Relaxed crystal structures

Sc2CrTaN4 (P63/mmc), relaxed in r2SCAN:
{"group": "P6_3/mmc", "cell": {"a": 3.063, "c": 20.385}, "sites": [["Cr", "2a", 0, 0, 0], ["N", "4f", "1/3", "2/3", 0.0566], ["Sc", "4f", "1/3", "2/3", 0.6203], ["N", "4e", 0, 0, 0.1848], ["Ta", "2c", "1/3", "2/3", 0.25]]}

Sc2CrNbN4 (P63/mmc), relaxed in r2SCAN:
{"group": "P6_3/mmc", "cell": {"a": 3.068, "c": 20.389}, "sites": [["Cr", "2a", 0, 0, 0], ["N", "4f", "1/3", "2/3", 0.0565], ["Sc", "4f", "1/3", "2/3", 0.6202], ["N", "4e", 0, 0, 0.1843], ["Nb", "2c", "1/3", "2/3", 0.25]]}

MnSc2TaN4 (Cmcm), relaxed in r2SCAN:
{"group": "Cmcm", "cell": {"a": 3.116, "b": 5.277, "c": 20.457}, "sites": [["Mn", "4a", 0, 0, 0], ["Sc", "8f", 0, 0.3662, 0.1211], ["Ta", "4c", 0, 0.6998, 0.25], ["N", "8f", 0, 0.0329, 0.1853], ["N", "8f", 0, 0.3019, 0.5584]]}

LiSc2Mo2N5 (P63/mmc), no spin, relaxed in r2SCAN:
{"group": "P6_3/mmc", "cell": {"a": 2.987, "c": 26.595}, "sites": [["N", "2a", 0, 0, 0], ["Sc", "4f", "1/3", "2/3", 0.0498], ["N", "4f", "1/3", "2/3", 0.6006], ["Mo", "4e", 0, 0, 0.1497], ["N", "4f", "1/3", "2/3", 0.6949], ["Li", "2c", "1/3", "2/3", 0.25]]}

Sc2Ru3Os (P63/mmc), relaxed in r2SCAN:
{"group": "P6_3/mmc", "cell": {"a": 5.156, "c": 8.438}, "sites": [["Sc", "4f", "1/3", "2/3", 0.067], ["Os", "2a", 0, 0, 0], ["Ru", "6h", 0.8261, 0.6522, 0.25]]}
